Relaxed structures: P63/mmc MnBi(10-11) on P4/mmm MnPt(110)

3 cells of MnBi(10-11) on 6 of MnPt(110), with [11-2-3] along [001]; the film is strained by −0.9% and −2.5% in the plane and +1.9% along its normal. The learned potential PET-MAD placed the film on the substrate, for up to three pairs of terminations. DFT then relaxed up to 6 Å on each side of the interface, with the rest of the substrate held and the rest of the film rigid, and the same atoms of each slab alone.

The interface (24 Bi, 60 Mn and 36 Pt atoms), relaxed in r2SCAN+rVV10:
120
Lattice="-7.2976 0 0 -3.6488 -11.9878 0 0 0 38.4" pbc="T T F"
Mn -7.298 -9.99 7.596
Mn -3.649 -9.99 7.596
Pt -9.122 -7.992 7.596
Pt -5.473 -7.992 7.596
Mn -7.298 -5.994 7.596
Mn -3.649 -5.994 7.596
Pt -5.473 -3.996 7.596
Pt -1.824 -3.996 7.596
Mn -7.298 -1.998 7.596
Mn -3.649 -1.998 7.596
Pt -5.473 0 7.596
Pt -1.824 0 7.596
Pt -9.122 -9.99 9.594
Pt -5.473 -9.99 9.594
Mn -7.298 -7.992 9.594
Mn -3.649 -7.992 9.594
Pt -5.473 -5.994 9.594
Pt -1.824 -5.994 9.594
Mn -7.298 -3.996 9.594
Mn -3.649 -3.996 9.594
Pt -5.473 -1.998 9.594
Pt -1.824 -1.998 9.594
Mn -3.649 0 9.594
Mn 0 0 9.594
Mn -7.298 -9.99 11.592
Mn -3.649 -9.99 11.592
Pt -9.122 -7.992 11.592
Pt -5.473 -7.992 11.592
Mn -7.298 -5.994 11.592
Mn -3.649 -5.994 11.592
Pt -5.473 -3.996 11.592
Pt -1.824 -3.996 11.592
Mn -7.298 -1.998 11.592
Mn -3.649 -1.998 11.592
Pt -5.473 0 11.592
Pt -1.824 0 11.592
Mn -10.945 -11.986 13.615
Mn -7.309 -11.984 13.595
Pt -9.121 -9.996 13.584
Pt -5.477 -9.989 13.578
Mn -7.291 -7.992 13.567
Mn -3.646 -7.989 13.603
Pt -9.12 -5.989 13.577
Pt -5.469 -5.989 13.576
Mn -7.286 -3.988 13.603
Mn -3.654 -3.989 13.59
Pt -5.467 -1.988 13.598
Pt -1.829 -1.996 13.588
Pt -9.065 -7.989 15.543
Pt -9.103 -11.985 15.637
Pt -5.516 -11.961 15.567
Mn -7.309 -9.993 15.639
Mn -3.648 -9.987 15.599
Pt -5.505 -7.975 15.552
Mn -7.271 -5.98 15.612
Mn -3.657 -5.969 15.609
Pt -5.45 -4.005 15.595
Pt -1.836 -3.999 15.561
Mn -7.281 -1.983 15.591
Mn -3.664 -1.992 15.633
Mn -3.589 -7.941 17.355
Mn -3.753 -11.905 17.539
Pt -5.482 -9.922 17.543
Pt -9.048 -5.982 17.54
Pt -1.809 -1.934 17.496
Pt -9.146 -10.014 17.585
Pt -5.459 -6.002 17.6
Mn -7.37 -3.93 17.561
Pt -5.497 -2.072 17.581
Mn -7.279 -7.99 17.685
Mn -3.502 -3.967 17.686
Mn -3.679 -0.021 17.816
Mn -4.994 -8.247 19.424
Mn -5.493 -4.186 19.469
Mn -6.146 -0.816 19.676
Bi -9.428 -8 19.799
Mn -7.999 -5.43 19.865
Mn -1.722 -1.331 19.941
Bi -3.013 -3.835 20.614
Bi -7.597 -11.851 20.825
Bi -4.302 -10.694 20.829
Mn -6.996 -9.155 20.837
Bi -5.781 -6.513 21.324
Bi -6.997 -2.853 21.329
Mn -9.27 -10.025 22.358
Mn -3.199 -6.064 22.377
Mn -4.401 -2.091 22.483
Bi -6.885 -9.284 23.764
Bi -8.166 -5.346 23.814
Bi -2.031 -1.325 23.819
Mn -4.443 -10.773 23.918
Mn -5.676 -6.742 24.129
Mn -6.897 -2.796 24.129
Bi -3.218 -8.215 24.28
Bi -5.67 -0.227 24.337
Bi -4.432 -4.224 24.372
Mn -6.892 -11.482 25.654
Mn -8.108 -7.486 25.654
Mn -2.027 -3.49 25.654
Bi -4.449 -10.752 26.992
Bi -5.665 -6.757 26.992
Bi -6.882 -2.761 26.992
Mn -3.231 -8.209 27.259
Mn -4.447 -4.213 27.259
Mn -5.663 -0.217 27.259
Bi -8.094 -9.662 27.527
Bi -2.013 -5.666 27.527
Bi -3.229 -1.67 27.527
Mn -5.651 -8.932 28.865
Mn -6.868 -4.936 28.865
Mn -0.786 -0.94 28.865
Bi -3.209 -8.202 30.204
Bi -4.425 -4.206 30.204
Bi -5.641 -0.211 30.204
Mn -8.072 -9.655 30.471
Mn -1.99 -5.659 30.471
Mn -3.207 -1.663 30.471
Bi -5.637 -11.107 30.739
Bi -6.853 -7.111 30.739
Bi -8.07 -3.115 30.739

The strained slab of P63/mmc MnBi(10-11) alone (24 Bi and 24 Mn atoms), relaxed in r2SCAN+rVV10:
48
Lattice="-7.2976 0 0 -3.6488 -11.9878 0 0 0 25.6" pbc="T T F"
Mn -4.195 -8.282 7.258
Mn -5.411 -4.286 7.258
Mn -6.627 -0.29 7.258
Bi -7.827 -11.569 8.219
Bi -9.043 -7.573 8.219
Bi -2.962 -3.577 8.219
Mn -6.742 -9.056 8.791
Mn -7.958 -5.06 8.791
Mn -1.877 -1.064 8.791
Bi -4.307 -10.501 8.923
Bi -5.523 -6.505 8.923
Bi -6.739 -2.509 8.923
Mn -9.127 -9.757 10.194
Mn -3.046 -5.761 10.194
Mn -4.262 -1.765 10.194
Bi -6.714 -9.036 11.649
Bi -7.93 -5.04 11.649
Bi -1.849 -1.045 11.649
Mn -4.242 -10.476 11.859
Mn -5.458 -6.481 11.859
Mn -6.674 -2.485 11.859
Bi -9.098 -11.917 12.137
Bi -3.017 -7.921 12.137
Bi -4.233 -3.926 12.137
Mn -6.664 -11.196 13.469
Mn -7.88 -7.2 13.469
Mn -1.799 -3.204 13.469
Bi -4.221 -10.467 14.807
Bi -5.438 -6.471 14.807
Bi -6.654 -2.475 14.807
Mn -9.084 -11.919 15.075
Mn -3.003 -7.923 15.075
Mn -4.219 -3.927 15.075
Bi -7.866 -9.376 15.343
Bi -1.785 -5.38 15.343
Bi -3.001 -1.384 15.343
Mn -5.423 -8.646 16.681
Mn -6.64 -4.65 16.681
Mn -0.558 -0.654 16.681
Bi -9.062 -11.912 18.019
Bi -2.981 -7.916 18.019
Bi -4.197 -3.92 18.019
Mn -7.844 -9.369 18.287
Mn -1.762 -5.373 18.287
Mn -2.978 -1.377 18.287
Bi -5.409 -10.821 18.555
Bi -6.625 -6.825 18.555
Bi -7.842 -2.829 18.555

The interface (24 Bi, 60 Mn and 36 Pt atoms), relaxed in r2SCAN+rVV10:
120
Lattice="-7.2976 0 0 -3.6488 -11.9878 0 0 0 38.4" pbc="T T F"
Mn -7.298 -9.99 7.31
Mn -3.649 -9.99 7.31
Pt -9.122 -7.992 7.31
Pt -5.473 -7.992 7.31
Mn -7.298 -5.994 7.31
Mn -3.649 -5.994 7.31
Pt -5.473 -3.996 7.31
Pt -1.824 -3.996 7.31
Mn -7.298 -1.998 7.31
Mn -3.649 -1.998 7.31
Pt -5.473 0 7.31
Pt -1.824 0 7.31
Pt -9.122 -9.99 9.308
Pt -5.473 -9.99 9.308
Mn -7.298 -7.992 9.308
Mn -3.649 -7.992 9.308
Pt -5.473 -5.994 9.308
Pt -1.824 -5.994 9.308
Mn -7.298 -3.996 9.308
Mn -3.649 -3.996 9.308
Pt -5.473 -1.998 9.308
Pt -1.824 -1.998 9.308
Mn -3.649 0 9.308
Mn 0 0 9.308
Mn -7.298 -9.99 11.306
Mn -3.649 -9.99 11.306
Pt -9.122 -7.992 11.306
Pt -5.473 -7.992 11.306
Mn -7.298 -5.994 11.306
Mn -3.649 -5.994 11.306
Pt -5.473 -3.996 11.306
Pt -1.824 -3.996 11.306
Mn -7.298 -1.998 11.306
Mn -3.649 -1.998 11.306
Pt -5.473 0 11.306
Pt -1.824 0 11.306
Mn -10.938 -11.98 13.306
Mn -7.301 -11.98 13.298
Pt -9.116 -9.979 13.303
Pt -5.476 -9.979 13.295
Mn -7.307 -7.992 13.316
Mn -3.645 -7.994 13.322
Pt -5.472 -6.003 13.299
Pt -1.834 -6.008 13.309
Mn -7.303 -4.007 13.316
Mn -3.644 -4.004 13.289
Pt -5.47 -1.991 13.291
Pt -1.823 -2.008 13.288
Pt -5.484 -11.978 15.248
Pt -9.096 -11.954 15.309
Mn -3.627 -9.993 15.312
Pt -9.109 -8.004 15.343
Pt -5.49 -7.987 15.287
Mn -7.317 -5.998 15.335
Pt -5.442 -4.017 15.258
Pt -1.861 -4.037 15.303
Mn -7.293 -1.993 15.271
Mn -3.648 -1.997 15.275
Mn -7.313 -9.992 15.373
Mn -3.635 -6.005 15.385
Pt -5.419 -10.083 17.221
Mn -7.285 -3.864 17.192
Pt -5.436 -2.015 17.193
Pt -1.87 -2.033 17.167
Mn -3.744 -7.993 17.321
Pt -5.489 -5.988 17.281
Mn -7.281 -0.113 17.272
Pt -9.233 -10.015 17.395
Mn -7.253 -8.057 17.367
Pt -9.046 -6.028 17.372
Mn -3.672 -4.009 17.434
Mn -3.615 -0.017 17.399
Mn -3.46 -10.538 19.616
Bi -9.354 -7.954 19.634
Bi -7.212 -5.237 19.563
Bi -5.829 -9.116 19.737
Mn -4.58 -6.506 19.716
Mn -5.859 -2.534 19.651
Bi -1.149 -1.183 19.659
Bi -8.353 -11.937 20.044
Bi -3.449 -3.992 20.245
Mn -5.985 -11.329 21.46
Mn -7.147 -7.315 21.468
Mn -1.042 -3.318 21.487
Bi -3.49 -10.586 22.62
Bi -4.665 -6.593 22.642
Bi -5.903 -2.604 22.653
Mn -9.575 -8.053 22.956
Mn -4.722 -0.059 22.974
Mn -3.481 -4.037 23.065
Bi -7.144 -9.489 23.303
Bi -8.348 -5.504 23.311
Bi -2.263 -1.48 23.331
Mn -4.665 -8.764 24.585
Mn -5.881 -4.769 24.585
Mn -7.097 -0.773 24.585
Bi -9.52 -8.035 25.924
Bi -3.438 -4.039 25.924
Bi -4.654 -0.043 25.924
Mn -7.085 -9.487 26.191
Mn -8.301 -5.492 26.191
Mn -2.22 -1.496 26.191
Bi -4.65 -10.94 26.459
Bi -5.867 -6.944 26.459
Bi -7.083 -2.948 26.459
Mn -9.505 -10.21 27.797
Mn -3.424 -6.214 27.797
Mn -4.64 -2.219 27.797
Bi -7.063 -9.481 29.136
Bi -8.279 -5.485 29.136
Bi -2.197 -1.489 29.136
Mn -4.628 -10.933 29.403
Mn -5.844 -6.937 29.403
Mn -7.061 -2.941 29.403
Bi -3.41 -8.39 29.671
Bi -4.626 -4.394 29.671
Bi -5.842 -0.398 29.671
Mn -7.048 -11.656 31.009
Mn -8.265 -7.66 31.009
Mn -2.183 -3.664 31.009

The strained slab of P63/mmc MnBi(10-11) alone (24 Bi and 24 Mn atoms), relaxed in r2SCAN+rVV10:
48
Lattice="-7.2976 0 0 -3.6488 -11.9878 0 0 0 25.6" pbc="T T F"
Bi -5.811 -8.943 7.041
Bi -7.027 -4.947 7.041
Bi -0.945 -0.951 7.041
Mn -3.36 -10.392 7.474
Mn -4.577 -6.396 7.474
Mn -5.793 -2.4 7.474
Bi -8.283 -11.85 7.583
Bi -9.499 -7.854 7.583
Bi -3.418 -3.858 7.583
Mn -5.85 -11.131 8.874
Mn -7.066 -7.135 8.874
Mn -0.985 -3.139 8.874
Bi -3.426 -10.409 10.3
Bi -4.642 -6.413 10.3
Bi -5.859 -2.417 10.3
Mn -8.28 -11.854 10.47
Mn -9.496 -7.858 10.47
Mn -3.415 -3.862 10.47
Bi -7.041 -9.301 10.791
Bi -8.257 -5.305 10.791
Bi -2.176 -1.309 10.791
Mn -4.607 -8.578 12.131
Mn -5.824 -4.582 12.131
Mn -7.04 -0.586 12.131
Bi -8.246 -11.844 13.469
Bi -9.463 -7.848 13.469
Bi -3.381 -3.852 13.469
Mn -7.028 -9.301 13.737
Mn -8.244 -5.305 13.737
Mn -2.163 -1.309 13.737
Bi -4.593 -10.753 14.004
Bi -5.81 -6.757 14.004
Bi -7.026 -2.761 14.004
Mn -9.448 -10.024 15.343
Mn -3.367 -6.028 15.343
Mn -4.583 -2.032 15.343
Bi -7.005 -9.294 16.681
Bi -8.222 -5.298 16.681
Bi -2.14 -1.302 16.681
Mn -4.571 -10.746 16.949
Mn -5.787 -6.75 16.949
Mn -7.003 -2.755 16.949
Bi -3.353 -8.203 17.216
Bi -4.569 -4.207 17.216
Bi -5.785 -0.211 17.216
Mn -6.991 -11.469 18.555
Mn -8.208 -7.473 18.555
Mn -2.126 -3.477 18.555
